Relaxed surfaces of ZrSb2 (I4/mcm)

Miller indices refer to the conventional cell with roughly a = 6.8 Å, c = 6.1 Å. A slab's termination, or an adsorbate's site, needn't be the most stable one. Unless it was free, the lattice is the bulk crystal's, which may come from another functional.

A (110) slab (24 Sb and 12 Zr atoms), relaxed in r2SCAN:
36
Lattice="5.7635 0 0 -1.0793 10.5323 0 0 0 29.4991" pbc="T T F"
Sb 0.613 3.496 7.93
Sb 2.955 8.762 7.93
Sb 2.146 1.134 8.679
Sb 4.488 6.4 8.679
Zr 4.951 1.361 9.85
Zr 1.53 6.627 9.85
Zr 3.14 3.929 9.851
Zr -0.282 9.195 9.851
Sb 0.291 3.988 10.874
Sb 2.633 9.254 10.874
Sb 0.829 0.545 12.279
Sb 3.22 2.096 12.278
Sb 3.171 5.811 12.279
Sb -0.201 7.362 12.278
Sb 0.243 4.061 13.829
Sb 2.585 9.327 13.829
Zr 3.127 3.904 14.749
Zr -0.294 9.17 14.749
Zr 4.979 1.362 14.75
Zr 1.557 6.628 14.75
Sb 2.099 1.205 15.67
Sb 4.441 6.471 15.67
Sb 4.886 3.171 17.221
Sb 1.513 4.721 17.22
Sb 1.464 8.437 17.221
Sb 3.855 9.987 17.22
Sb 2.051 1.278 18.625
Sb 4.393 6.544 18.625
Zr 4.966 1.337 19.648
Zr 3.154 3.905 19.649
Zr 1.545 6.603 19.648
Zr -0.267 9.171 19.649
Sb 0.196 4.132 20.821
Sb 2.538 9.398 20.821
Sb 1.729 1.77 21.569
Sb 4.071 7.036 21.569

A (112) slab (20 Sb and 10 Zr atoms), relaxed in r2SCAN:
30
Lattice="5.7635 0 0 0 9.6661 0 0 0 27.082" pbc="T T F"
Sb 1.316 2.417 7.607
Sb 5.261 5.805 8.018
Sb 5.261 8.694 8.018
Zr 2.461 4.956 8.366
Zr 2.461 9.543 8.366
Sb 4.23 2.417 8.813
Sb 2.634 7.25 10.189
Zr 4.347 0.026 10.887
Sb 1.447 0.999 10.928
Sb 1.447 3.834 10.928
Zr 4.347 4.807 10.887
Sb 0.229 7.25 11.693
Sb 4.321 2.417 12.778
Zr 0.224 4.836 13.541
Sb 3.106 5.813 13.541
Sb 3.106 8.686 13.541
Zr 0.224 9.663 13.541
Sb 1.89 2.417 14.304
Sb 0.219 7.25 15.389
Zr 1.865 0.026 16.195
Sb 4.764 0.999 16.154
Sb 4.764 3.834 16.154
Zr 1.865 4.807 16.195
Sb 3.578 7.25 16.893
Sb 1.981 2.417 18.269
Zr 3.75 4.956 18.716
Zr 3.75 9.543 18.716
Sb 0.951 5.805 19.064
Sb 0.951 8.694 19.064
Sb 4.895 2.417 19.475

A (211) slab (20 Sb and 10 Zr atoms), relaxed in r2SCAN with the first 10 atoms held:
30
Lattice="5.7635 0 0 -0.6314 9.2605 0 0 0 27.3678" pbc="T T F"
Sb 4.93 4.246 11.34
Zr 2.566 8.414 11.623
Zr 0.855 6.168 12.997
Sb 4.887 1.075 13.28
Sb 2.026 3.403 13.523
Sb 3.737 6.687 13.845
Sb 0.877 9.014 14.088
Zr 4.908 3.922 14.371
Zr 3.197 1.676 15.745
Sb 0.834 5.844 16.028
Sb 0.912 6.259 7.551
Sb 0.609 0.879 7.758
Sb 3.89 3.175 7.955
Zr 3.974 6.047 8.55
Sb 2.511 8.716 8.601
Zr 0.991 3.631 8.851
Zr 4.916 1.417 10.304
Sb -0.294 7.852 10.54
Sb 2.381 5.425 10.743
Sb 2.04 1.908 11.075
Sb 3.724 8.182 16.293
Sb 3.383 4.664 16.624
Sb 0.294 2.237 16.828
Zr 0.847 8.672 17.064
Zr 4.773 6.458 18.517
Sb 3.253 1.374 18.767
Zr 1.789 4.043 18.817
Sb 1.874 6.914 19.412
Sb -0.609 9.21 19.61
Sb 4.852 3.83 19.817
